Relaxed surfaces of Mn3NbP6O24 (R3)

Miller indices refer to the conventional cell with roughly a = 8.5 Å, c = 21.7 Å. A slab's termination, or an adsorbate's site, needn't be the most stable one. Unless it was free, the lattice is the bulk crystal's, which may come from another functional.

A (01-12) slab with N added as an adsorbate (6 Mn, 1 N, 2 Nb, 48 O and 12 P atoms, net moment 6.8 μB), relaxed in RPBE with the first 50 atoms held:
69
Lattice="8.4251 0 0 0 8.8291 0 0 0 26.9172" pbc="T T F"
O 5.024 5.24 6.073
O 8.186 1.177 6.211
O 5.805 1.286 7.241
P 7.384 1.627 7.395
P 5.392 5.879 7.39
O 5.074 7.465 7.362
O 7.355 3.217 7.503
O 6.959 5.82 7.614
Nb 4.302 0.314 7.964
Mn 8.391 4.648 8.064
O 1.466 3.517 8.157
O 1.154 6.151 8.22
O 3.394 2.028 8.384
O 2.632 8.146 8.376
O 4.54 5.287 8.558
O 7.764 0.918 8.727
P 2.334 2.815 9.265
P 1.793 7.127 9.259
O 4.942 0.166 9.694
O 8.09 4.58 9.808
O 1.565 1.746 10.086
O 0.696 7.854 10.077
O 2.951 3.801 10.279
O 2.722 6.453 10.318
Mn 0 0.761 10.51
Mn 4.213 5.261 10.454
O 5.666 3.984 10.557
O 5.428 6.715 10.715
P 7.178 3.852 10.836
O 7.479 2.337 10.981
P 5.449 8.255 10.969
O 6.936 8.611 11.223
O 4.56 8.738 12.137
O 0.793 0.446 12.229
O 7.565 4.536 12.188
O 4.02 5.187 12.38
O 1.629 5.269 13.299
O 0.868 2.662 13.474
P 1.183 1.137 13.561
P 3.126 5.645 13.551
O 2.702 1.019 13.819
O 3.065 7.185 13.754
Nb 0 4.379 13.95
Mn 4.213 8.651 14.044
O 5.695 7.506 14.239
O 5.376 1.35 14.321
O 6.828 3.358 14.529
O 7.657 6.09 14.543
O 0.275 0.483 14.65
O 3.594 4.863 14.807
P 6.033 2.291 15.347
P 6.557 6.848 15.38
O 0.762 4.135 15.76
O 3.867 8.608 16.092
O 5.723 5.884 16.285
Mn 0.022 0.539 16.431
O 6.999 1.621 16.403
O 5.044 2.926 16.35
O 7.256 7.832 16.366
Mn 4.26 4.633 16.49
O 1.247 1.904 16.901
P 1.22 3.509 17.138
O 1.478 8.124 17.121
O 2.737 3.984 17.339
P 2.95 8.4 17.251
O 0.399 3.898 18.316
O 3.607 7.27 18.355
O 3.388 0.538 18.59
N 3.874 8.272 19.266

A (01-12) slab with N added as an adsorbate (6 Mn, 1 N, 2 Nb, 48 O and 12 P atoms, net moment 5 μB), relaxed in RPBE with the first 50 atoms held:
69
Lattice="8.4251 0 0 0 8.8291 0 0 0 26.9172" pbc="T T F"
O 3.346 8.511 6.006
O 0.482 3.903 6.07
O 2.777 3.793 7.133
P 1.246 3.458 7.299
O 3.267 6.357 7.296
O 1.123 1.875 7.416
P 2.996 7.92 7.368
O 1.432 8.082 7.557
Mn 4.143 4.835 7.92
Mn 0.031 0.472 7.995
O 6.954 1.604 8.02
O 7.225 7.817 8.045
O 5.018 3.116 8.138
O 5.757 5.816 8.174
O 3.837 8.588 8.497
O 0.772 4.113 8.642
P 5.997 2.32 9.049
P 6.546 6.845 9.048
O 3.594 4.863 9.61
O 0.275 0.483 9.767
O 6.828 3.358 9.889
O 7.657 6.09 9.874
O 5.376 1.35 10.096
O 5.695 7.506 10.178
Mn 4.213 8.651 10.373
Nb 0 4.379 10.467
O 2.702 1.019 10.598
O 3.065 7.185 10.663
P 1.183 1.137 10.857
O 0.868 2.662 10.944
P 3.126 5.645 10.866
O 1.629 5.269 11.118
O 4.02 5.187 12.037
O 0.793 0.446 12.188
O 7.565 4.536 12.229
O 4.56 8.738 12.28
O 6.936 8.611 13.194
O 7.479 2.337 13.437
P 5.449 8.255 13.448
P 7.178 3.852 13.581
O 5.428 6.715 13.702
Mn 0 0.761 13.907
O 5.666 3.984 13.86
Mn 4.213 5.261 13.964
O 2.951 3.801 14.138
O 2.722 6.453 14.099
O 1.565 1.746 14.331
O 0.696 7.854 14.34
O 8.09 4.58 14.609
O 4.942 0.166 14.724
P 2.309 2.823 15.139
P 1.774 7.123 15.149
O 7.808 0.873 15.694
O 3.484 2.092 15.982
O 4.516 5.445 15.997
O 2.627 8.203 15.97
O 1.201 6.141 16.203
O 1.569 3.432 16.334
Nb 4.222 0.433 16.414
Mn 0.05 4.569 16.412
O 6.806 6.736 16.577
O 7.349 3.155 16.874
P 7.427 1.573 17.035
P 5.271 6.276 16.997
O 5.806 1.186 17.133
N 7.33 5.772 17.508
O 4.587 7.5 17.591
O 6.068 5.347 18.096
O 8.15 1.095 18.237

A (01-12) slab with N added as an adsorbate (6 Mn, 1 N, 2 Nb, 48 O and 12 P atoms, net moment 6.5 μB), relaxed in RPBE with the first 50 atoms held:
69
Lattice="8.4251 0 0 0 8.8291 0 0 0 26.9172" pbc="T T F"
O 5.024 5.24 6.073
O 8.186 1.177 6.211
O 5.805 1.286 7.241
P 7.384 1.627 7.395
P 5.392 5.879 7.39
O 5.074 7.465 7.362
O 7.355 3.217 7.503
O 6.959 5.82 7.614
Nb 4.302 0.314 7.964
Mn 8.391 4.648 8.064
O 1.466 3.517 8.157
O 1.154 6.151 8.22
O 3.394 2.028 8.384
O 2.632 8.146 8.376
O 4.54 5.287 8.558
O 7.764 0.918 8.727
P 2.334 2.815 9.265
P 1.793 7.127 9.259
O 4.942 0.166 9.694
O 8.09 4.58 9.808
O 1.565 1.746 10.086
O 0.696 7.854 10.077
O 2.951 3.801 10.279
O 2.722 6.453 10.318
Mn 0 0.761 10.51
Mn 4.213 5.261 10.454
O 5.666 3.984 10.557
O 5.428 6.715 10.715
P 7.178 3.852 10.836
O 7.479 2.337 10.981
P 5.449 8.255 10.969
O 6.936 8.611 11.223
O 4.56 8.738 12.137
O 0.793 0.446 12.229
O 7.565 4.536 12.188
O 4.02 5.187 12.38
O 1.629 5.269 13.299
O 0.868 2.662 13.474
P 1.183 1.137 13.561
P 3.126 5.645 13.551
O 2.702 1.019 13.819
O 3.065 7.185 13.754
Nb 0 4.379 13.95
Mn 4.213 8.651 14.044
O 5.695 7.506 14.239
O 5.376 1.35 14.321
O 6.828 3.358 14.529
O 7.657 6.09 14.543
O 0.275 0.483 14.65
O 3.594 4.863 14.807
P 6.001 2.307 15.345
P 6.563 6.875 15.364
O 0.897 3.938 15.73
O 3.868 8.591 15.92
O 2.581 1.939 16.177
O 5.042 3.077 16.32
O 5.736 5.887 16.268
O 6.865 1.58 16.406
O 7.279 7.783 16.398
Mn 8.382 0.553 16.505
Mn 4.267 4.744 16.521
P 1.647 3.095 16.807
P 2.943 0.494 16.948
O 1.544 8.563 16.999
O 2.662 4.099 17.457
O 0.642 2.289 17.644
O 3.57 0.656 18.283
N 4.631 5.395 18.609
O 4.128 6.266 19.154

A (01-12) slab (6 Mn, 2 Nb, 48 O and 12 P atoms, net moment 5.5 μB), relaxed in RPBE with the first 50 atoms held:
68
Lattice="8.4251 0 0 0 8.8291 0 0 0 26.9172" pbc="T T F"
O 3.346 8.511 6.006
O 0.482 3.903 6.07
O 2.777 3.793 7.133
P 1.246 3.458 7.299
O 3.267 6.357 7.296
O 1.123 1.875 7.416
P 2.996 7.92 7.368
O 1.432 8.082 7.557
Mn 4.143 4.835 7.92
Mn 0.031 0.472 7.995
O 6.954 1.604 8.02
O 7.225 7.817 8.045
O 5.018 3.116 8.138
O 5.757 5.816 8.174
O 3.837 8.588 8.497
O 0.772 4.113 8.642
P 5.997 2.32 9.049
P 6.546 6.845 9.048
O 3.594 4.863 9.61
O 0.275 0.483 9.767
O 6.828 3.358 9.889
O 7.657 6.09 9.874
O 5.376 1.35 10.096
O 5.695 7.506 10.178
Mn 4.213 8.651 10.373
Nb 0 4.379 10.467
O 2.702 1.019 10.598
O 3.065 7.185 10.663
P 1.183 1.137 10.857
O 0.868 2.662 10.944
P 3.126 5.645 10.866
O 1.629 5.269 11.118
O 4.02 5.187 12.037
O 0.793 0.446 12.188
O 7.565 4.536 12.229
O 4.56 8.738 12.28
O 6.936 8.611 13.194
O 7.479 2.337 13.437
P 5.449 8.255 13.448
P 7.178 3.852 13.581
O 5.428 6.715 13.702
Mn 0 0.761 13.907
O 5.666 3.984 13.86
Mn 4.213 5.261 13.964
O 2.951 3.801 14.138
O 2.722 6.453 14.099
O 1.565 1.746 14.331
O 0.696 7.854 14.34
O 8.09 4.58 14.609
O 4.942 0.166 14.724
P 2.316 2.819 15.164
P 1.783 7.124 15.163
O 7.76 0.92 15.69
O 4.537 5.286 15.86
O 3.378 2.027 16.043
O 2.624 8.145 16.045
O 1.142 6.152 16.201
O 1.451 3.52 16.267
Mn 8.373 4.654 16.356
Nb 4.293 0.316 16.451
O 6.951 5.827 16.803
O 7.337 3.22 16.91
P 7.373 1.631 17.02
P 5.381 5.883 17.031
O 5.063 7.466 17.056
O 5.796 1.285 17.175
O 8.176 1.185 18.205
O 5.019 5.243 18.348

A (01-12) slab with C added as an adsorbate (1 C, 6 Mn, 2 Nb, 48 O and 12 P atoms, net moment 5 μB), relaxed in RPBE with the first 50 atoms held:
69
Lattice="8.4251 0 0 0 8.8291 0 0 0 26.9172" pbc="T T F"
O 3.346 8.511 6.006
O 0.482 3.903 6.07
O 2.777 3.793 7.133
P 1.246 3.458 7.299
O 3.267 6.357 7.296
O 1.123 1.875 7.416
P 2.996 7.92 7.368
O 1.432 8.082 7.557
Mn 4.143 4.835 7.92
Mn 0.031 0.472 7.995
O 6.954 1.604 8.02
O 7.225 7.817 8.045
O 5.018 3.116 8.138
O 5.757 5.816 8.174
O 3.837 8.588 8.497
O 0.772 4.113 8.642
P 5.997 2.32 9.049
P 6.546 6.845 9.048
O 3.594 4.863 9.61
O 0.275 0.483 9.767
O 6.828 3.358 9.889
O 7.657 6.09 9.874
O 5.376 1.35 10.096
O 5.695 7.506 10.178
Mn 4.213 8.651 10.373
Nb 0 4.379 10.467
O 2.702 1.019 10.598
O 3.065 7.185 10.663
P 1.183 1.137 10.857
O 0.868 2.662 10.944
P 3.126 5.645 10.866
O 1.629 5.269 11.118
O 4.02 5.187 12.037
O 0.793 0.446 12.188
O 7.565 4.536 12.229
O 4.56 8.738 12.28
O 6.936 8.611 13.194
O 7.479 2.337 13.437
P 5.449 8.255 13.448
P 7.178 3.852 13.581
O 5.428 6.715 13.702
Mn 0 0.761 13.907
O 5.666 3.984 13.86
Mn 4.213 5.261 13.964
O 2.951 3.801 14.138
O 2.722 6.453 14.099
O 1.565 1.746 14.331
O 0.696 7.854 14.34
O 8.09 4.58 14.609
O 4.942 0.166 14.724
P 1.772 7.106 15.136
P 2.299 2.836 15.162
O 4.526 5.319 15.863
O 3.379 2.031 16.03
O 2.601 8.193 16.033
O 1.422 3.496 16.281
O 1.202 6.196 16.251
Nb 4.213 0.281 16.422
Mn 8.393 4.73 16.411
O 6.943 5.874 16.782
O 5.068 7.522 17.03
P 5.38 5.884 17.051
O 7.329 3.178 17.307
O 5.497 1.39 17.652
P 6.641 2.223 18.225
O 4.971 5.302 18.357
O 7.7 1.242 19.109
O 6.331 2.714 19.801
C 7.256 1.815 20.273

A (01-12) slab with C added as an adsorbate (1 C, 6 Mn, 2 Nb, 48 O and 12 P atoms, net moment 7.3 μB), relaxed in RPBE with the first 50 atoms held:
69
Lattice="8.4251 0 0 0 8.8291 0 0 0 26.9172" pbc="T T F"
O 5.024 5.24 6.073
O 8.186 1.177 6.211
O 5.805 1.286 7.241
P 7.384 1.627 7.395
P 5.392 5.879 7.39
O 5.074 7.465 7.362
O 7.355 3.217 7.503
O 6.959 5.82 7.614
Nb 4.302 0.314 7.964
Mn 8.391 4.648 8.064
O 1.466 3.517 8.157
O 1.154 6.151 8.22
O 3.394 2.028 8.384
O 2.632 8.146 8.376
O 4.54 5.287 8.558
O 7.764 0.918 8.727
P 2.334 2.815 9.265
P 1.793 7.127 9.259
O 4.942 0.166 9.694
O 8.09 4.58 9.808
O 1.565 1.746 10.086
O 0.696 7.854 10.077
O 2.951 3.801 10.279
O 2.722 6.453 10.318
Mn 0 0.761 10.51
Mn 4.213 5.261 10.454
O 5.666 3.984 10.557
O 5.428 6.715 10.715
P 7.178 3.852 10.836
O 7.479 2.337 10.981
P 5.449 8.255 10.969
O 6.936 8.611 11.223
O 4.56 8.738 12.137
O 0.793 0.446 12.229
O 7.565 4.536 12.188
O 4.02 5.187 12.38
O 1.629 5.269 13.299
O 0.868 2.662 13.474
P 1.183 1.137 13.561
P 3.126 5.645 13.551
O 2.702 1.019 13.819
O 3.065 7.185 13.754
Nb 0 4.379 13.95
Mn 4.213 8.651 14.044
O 5.695 7.506 14.239
O 5.376 1.35 14.321
O 6.828 3.358 14.529
O 7.657 6.09 14.543
O 0.275 0.483 14.65
O 3.594 4.863 14.807
P 6.054 2.264 15.385
P 6.483 6.759 15.361
O 0.79 4.183 15.905
O 3.758 8.554 15.942
O 5.774 5.644 16.181
O 1.296 7.561 16.242
O 5.056 2.999 16.341
Mn 8.364 0.144 16.387
O 7.053 1.548 16.368
O 7.004 7.663 16.497
Mn 4.244 4.715 16.56
P 2.742 7.738 16.768
P 1.297 4.301 17.331
O 3.3 6.413 17.298
O 2.734 3.819 17.497
C 1.255 0.585 17.997
O 2.445 8.765 18.086
O 0.442 4.72 18.447
O 0.824 1.346 18.822

A (01-12) slab (6 Mn, 2 Nb, 48 O and 12 P atoms, net moment 5.5 μB), relaxed in r2SCAN with the first 26 atoms held:
68
Lattice="8.2119 0 0 0 8.6404 0 0 0 26.6703" pbc="T T F"
O 5.308 1.31 11.283
O 5.539 7.353 11.373
Mn 4.106 8.515 11.538
Nb 0 4.355 11.643
O 2.639 1.057 11.667
O 2.957 7.083 11.784
P 1.153 1.147 12.008
P 3.05 5.57 12.026
O 0.822 2.642 12.131
O 1.599 5.183 12.368
O 3.993 5.164 13.152
O 0.86 0.453 13.335
O 7.281 4.548 13.335
O 4.372 8.556 13.408
O 6.755 8.527 14.199
O 7.327 2.359 14.49
P 5.319 8.133 14.528
P 6.987 3.836 14.668
O 5.329 6.621 14.819
Mn 0 0.778 14.966
O 5.507 3.94 15.017
Mn 4.106 5.215 15.043
O 2.665 6.414 15.135
O 2.818 3.832 15.181
O 1.538 1.738 15.436
O 0.597 7.709 15.444
O 3.027 8.367 7.283
O 0.346 3.678 7.378
O 2.681 3.735 8.324
P 1.188 3.348 8.549
O 3.166 6.218 8.574
P 2.87 7.716 8.679
O 1.187 1.797 8.831
O 1.349 7.868 8.881
O 6.815 1.657 9.23
Mn 4.005 4.676 9.159
O 6.935 7.733 9.226
Mn 8.205 0.482 9.261
O 4.824 3.016 9.36
O 5.572 5.678 9.41
O 3.782 8.43 9.672
O 0.78 4.058 9.869
P 6.346 6.729 10.219
P 5.848 2.306 10.254
O 3.459 4.682 10.835
O 0.19 0.424 11.025
O 7.502 6.025 10.962
O 6.613 3.364 11.059
O 7.961 4.634 15.572
O 4.857 0.315 15.771
P 2.252 2.843 16.208
P 1.739 7.047 16.201
O 7.485 0.946 16.675
O 4.343 5.252 16.904
O 2.543 8.097 17.032
O 3.341 2.135 17.075
O 1.177 6.066 17.241
O 1.375 3.503 17.291
Mn 8.164 4.658 17.318
Nb 4.194 0.425 17.482
O 7.06 3.26 17.729
O 6.763 5.82 17.706
P 7.197 1.718 17.976
P 5.239 5.831 18.015
O 4.903 7.38 18.072
O 5.677 1.331 18.267
O 8.11 1.376 19.086
O 4.961 5.171 19.324

A (11-26) slab (12 Mn, 4 Nb, 96 O and 24 P atoms, net moment 11.1 μB), relaxed in r2SCAN with the first 56 atoms held:
136
Lattice="11.9203 0 0 -5.6572 13.05 0 0 0 27.363" pbc="T T F"
O 1.527 5.663 11.458
O 7.777 9.083 11.465
Nb 3.763 9.382 11.46
O 0.827 2.035 11.623
P 4.23 12.652 11.571
P 8.199 3.177 11.683
O 7.1 6.614 11.739
O 4.544 11.148 11.664
O 5.465 8.528 11.837
O 4.129 1.831 12.255
O -2.467 10.945 12.288
O -4.529 12.495 12.287
O 6.463 0.072 12.396
O 9.36 2.555 12.472
O 7.255 4.037 12.515
O -0.48 6.417 12.814
O -2.101 8.334 12.906
O 9.752 0.019 13.043
O 0.342 4.023 12.988
P 0.643 2.531 13.07
P -3.426 11.803 13.11
O 9.076 5.886 13.239
Mn 1.17 5.674 13.295
O 3.261 9.33 13.335
Mn 7.214 5.711 13.4
O 2.925 5.057 13.507
O 5.325 5.632 13.515
P -1.755 6.953 13.458
O 1.706 7.432 13.661
O 1.955 2.316 13.84
O -2.57 12.878 13.797
P 6.744 0.234 13.887
O -0.445 1.802 13.855
Mn 9.607 1.581 14.028
O 7.777 1.332 14.177
Nb 3.763 1.631 14.172
O -4.13 10.962 14.169
P 4.23 4.901 14.283
O 7.09 7.334 14.335
O 4.544 3.397 14.375
P 2.542 8.476 14.395
O 5.465 0.777 14.549
O 1.443 11.913 14.451
O 9.453 3.194 14.999
O 7.391 4.743 14.999
O -1.528 7.13 14.967
O 0.806 5.371 15.108
O 3.703 7.853 15.183
O 1.598 9.335 15.227
O 5.783 11.716 15.526
O 9.819 0.582 15.618
O 6.605 9.322 15.7
P 8.494 4.052 15.821
O 4.095 5.317 15.755
P 6.906 7.829 15.782
O 3.419 11.185 15.951
O 3.898 10.661 7.274
O 5.35 8.61 7.511
O 2.857 8.409 7.712
O -2.819 12.01 7.842
O -3.16 7.794 8.018
P 4.053 9.377 7.991
O 7.474 10.195 8.041
Mn 7.038 8.487 8.148
O -0.613 7.632 8.164
Mn 1.218 8.001 8.413
O -1.853 5.76 8.785
P -1.961 7.288 8.852
P -3.533 11.209 8.861
O 0.817 9.725 8.963
O 1.783 6.432 9.17
O 4.192 9.506 9.534
O 6.553 7.745 9.696
O -2.572 10.358 9.726
O -4.6 11.964 9.701
O 5.208 1.171 10.142
O 3.365 2.967 10.075
O 0.505 11.875 10.061
O 3.828 5.405 10.325
O -2.061 7.786 10.291
P 0.674 10.375 10.347
O 2.782 0.63 10.474
P 2.569 6.224 10.502
Mn 6.816 0.422 10.708
P 3.885 1.711 10.733
O 8.762 4.227 10.687
O 11.016 0.301 10.803
Mn 0.976 0.386 10.804
O 2.941 12.868 10.755
O 7.414 2.146 10.882
O 2.984 7.637 11.019
O 1.983 10.17 11.136
P 6.763 7.982 11.219
O -0.438 9.746 11.181
Mn -2.298 9.368 11.279
Mn -4.479 10.98 15.93
O 3.195 1.423 16.003
P 4.491 12.261 16.112
Mn 1.567 10.968 16.172
O -2.833 10.207 16.306
O -0.384 10.794 16.346
O 9.358 5.145 16.519
P 1.132 5.45 16.593
Mn 3.936 6.914 16.635
O 5.803 7.12 16.572
O 8.216 7.56 16.593
Nb -1.851 6.889 16.756
O -3.856 12.518 16.779
O 7.84 3.199 16.88
O 2.174 6.552 16.955
P 2.195 0.955 17.09
O 0.933 1.777 17.135
P -1.522 10.152 17.119
O -0.186 6.067 17.228
O 1.429 12.578 17.163
O 1.591 4.178 17.257
O -1.252 8.628 17.334
O 4.658 12.522 17.654
O 3.788 8.316 17.795
O 1.827 10.014 17.755
O 3.064 0.947 18.372
O -1.749 10.679 18.534
P 2.674 9.03 18.615
P 1.29 13 18.627
O 6.271 10.841 18.741
O 6.804 1.478 18.767
Mn -2.023 12.41 19.149
Nb 4.425 11.694 19.318
O -0.076 12.632 19.27
O 2.546 12.502 19.419
O 1.863 8.24 19.533
O 3.685 10.018 19.453
O -3.727 12.147 19.857
P 7.017 11.159 20.092
O 5.713 12.072 20.649
O 7.313 10.048 20.99

A (10-11) slab (6 Mn, 2 Nb, 48 O and 12 P atoms, net moment 2 μB), relaxed in r2SCAN with the first 33 atoms held:
68
Lattice="8.2119 0 0 -4.1059 7.6025 0 0 0 29.7862" pbc="T T F"
O 1.223 5.679 11.741
O -0.113 3.466 11.841
O 2.528 0.688 11.932
O -1.441 5.796 12.1
P -2.366 7.016 12.274
O 3.175 3.226 12.437
Mn 0 4.977 12.98
O 4.928 1.096 13.177
O -2.904 7.205 13.69
P 2.881 3.824 13.825
O 3.822 5.036 13.886
O 1.401 4.162 13.961
O -1.288 4.223 14.147
O 0.218 6.457 14.113
O 2.639 7.349 14.127
P 5.259 0.068 14.27
O 3.221 2.765 14.869
Mn 4.106 6.51 14.971
O 4.966 0.674 15.639
P -1.825 4.395 15.563
O -2.673 5.657 15.777
O 5.644 3.118 15.944
O 0.266 0.395 16.105
O 2.957 5.81 16.245
Mn 4.106 2.151 16.402
O 2.649 0.996 16.621
O -0.668 4.58 16.562
P 1.213 1.008 17.134
O 0.756 2.461 17.337
O 3.453 3.596 17.4
P 3.05 5.056 17.579
O 4.702 1.46 18.037
O 1.599 5.083 18.095
O 3.439 1.066 7.593
O 1.677 2.86 7.966
P 2.492 1.633 8.551
Mn 0.651 4.07 8.798
O 1.368 0.617 8.975
O -0.828 3.249 9.409
O 0.266 5.753 9.385
O 2.595 6.416 9.747
O 3.126 2.223 9.859
Mn 4.058 7.541 9.862
P 1.196 6.435 10.418
O 4.855 0.274 10.556
O 7.461 1.277 10.914
P -1.056 2.771 10.884
O 5.658 2.946 11.162
O -3.444 6.643 11.241
Nb 4.067 1.804 11.551
Nb 0.004 4.012 18.315
O 1.321 0.279 18.503
O 3.97 5.652 18.643
O 6.668 2.823 18.685
O 6.758 0.275 18.86
P 5.884 1.547 18.968
O -0.942 5.361 19.365
Mn 4.215 7.217 19.62
O 0.813 3.257 19.957
O 5.387 1.445 20.433
O -2.837 6.323 20.705
O 0.087 1.023 20.795
P -1.489 5.586 20.814
O 2.519 1.769 21.105
P 1.066 2.202 21.059
O -1.628 4.285 21.578
O -0.475 6.337 21.661
O 0.88 2.777 22.456

A (10-14) slab (9 Mn, 3 Nb, 72 O and 18 P atoms, net moment 8.1 μB), relaxed in r2SCAN with the first 36 atoms held:
102
Lattice="8.2119 0 0 0 11.9203 0 0 0 27.4841" pbc="T T F"
O 4.966 5.177 11.475
O 7.281 11.122 11.7
Nb 0 9.42 11.774
O 7.928 1.514 11.867
Mn 0 3.344 11.926
O 0.756 7.612 11.86
O 0.266 5.212 12.017
O 2.649 5.999 12.101
O 5.507 0.837 12.425
P 6.987 0.481 12.504
O 2.818 0.992 12.543
P 1.213 6.3 12.517
O 6.634 8.744 12.723
O 4.702 7.184 13.004
O 1.433 3.097 13.074
O 7.063 3.489 13.372
O 0.822 9.786 13.517
P 2.281 1.936 13.612
P 5.846 7.888 13.727
O 7.327 0.2 13.965
O 1.223 6.485 14.046
O 3.438 2.655 14.331
O 6.77 6.785 14.275
O 1.538 1.1 14.65
O 5.308 8.847 14.786
P 7.156 3.624 14.898
P 1.153 9.559 15
O 2.639 9.213 15.065
O 5.705 3.938 15.308
O 8.099 4.719 15.382
Mn 0 6.609 15.464
Mn 0 0.564 15.575
O 7.559 2.32 15.579
O 0.218 8.47 15.558
O 0.86 10.834 15.785
O 3.175 4.859 16.009
O 3.733 5.462 7.173
O 4.712 2.003 7.257
O 3.941 7.949 7.424
O 6.63 0.358 7.504
O 4.33 11.451 7.554
O 1.687 6.886 7.693
Nb 3.971 3.683 7.82
Mn 4.19 9.658 7.929
P 5.274 0.692 8.035
P 3.116 6.727 8.015
O 6.698 7.215 8.207
O 2.393 3.144 8.466
O 0.516 1.452 8.661
O 5.641 9.463 8.823
O 2.908 9.737 9.102
O 4.997 4.031 9.256
P 6.422 8.116 9.333
O 5.201 0.972 9.532
P 1.529 2.107 9.489
O 3.464 6.446 9.475
O 2.628 1.136 9.961
O 7.608 8.863 9.986
O 1.164 3.19 10.493
O 5.631 7.526 10.501
P 3.026 9.904 10.676
O 6.738 3.511 10.784
P 5.284 3.868 10.838
O 1.592 10.289 11.014
O 4.021 10.984 11.045
Mn 4.079 0.972 11.146
O 4.275 2.824 11.296
Mn 4.109 6.844 11.29
O 3.359 8.567 11.293
Nb 4.118 3.152 16.058
O 4.922 1.371 16.155
O 3.854 7.171 16.238
Mn 4.12 9.01 16.224
O 4.342 10.893 16.262
O 6.771 11.602 16.374
P 5.347 0.009 16.725
O 1.388 6.498 16.71
P 2.848 6.159 16.762
O 6.944 6.724 16.851
O 2.598 2.392 17.081
O 0.597 0.915 17.311
O 5.546 8.794 17.445
O 2.939 9.223 17.733
O 4.91 3.547 17.896
P 6.589 7.757 17.915
P 1.557 1.813 18.056
O 5.347 0.166 18.282
O 3.086 5.894 18.286
O 7.707 8.393 18.679
O 0.938 2.825 18.975
O 2.315 0.865 19.079
O 5.899 6.858 19.056
P 2.987 9.348 19.237
Mn 4.01 0.47 19.436
P 5.179 3.456 19.393
Mn 4.257 6.417 19.516
O 6.636 3.593 19.795
O 1.61 9.67 19.849
O 3.753 10.59 19.795
O 3.592 8.08 19.896
O 4.547 2.154 19.957
O 4.55 4.696 20.115
